Relaxed structures: YGa4

In YGa4, every Ga atom was replaced by Cd or In. Each began in the structure of YGa4, and the atoms and the lattice relaxed within its symmetry.

YGa4 (P21/m), unstable to distortion according to a learned potential, relaxed in r2SCAN:
{"group": "P2_1/m", "cell": {"a": 4.175, "b": 4.182, "c": 11.421, "beta": 100.53}, "sites": [["Ga", "2e", 0.2113, 0.75, 0.393], ["Ga", "2e", 0.2543, 0.75, 0.6092], ["Ga", "2e", 0.3655, 0.25, 0.7366], ["Ga", "2e", 0.4909, 0.75, 0.0508], ["Y", "2e", 0.0781, 0.25, 0.1621]]}

YGa4 (P21/m), unstable to distortion according to a learned potential, relaxed in HSE06:
{"group": "P2_1/m", "cell": {"a": 4.176, "b": 4.199, "c": 11.491, "beta": 100.37}, "sites": [["Ga", "2e", 0.1752, 0.25, 0.3935], ["Ga", "2e", 0.3556, 0.25, 0.6092], ["Ga", "2e", 0.3778, 0.75, 0.7377], ["Ga", "2e", 0.4317, 0.75, 0.9498], ["Y", "2e", 0.0827, 0.75, 0.1624]]}
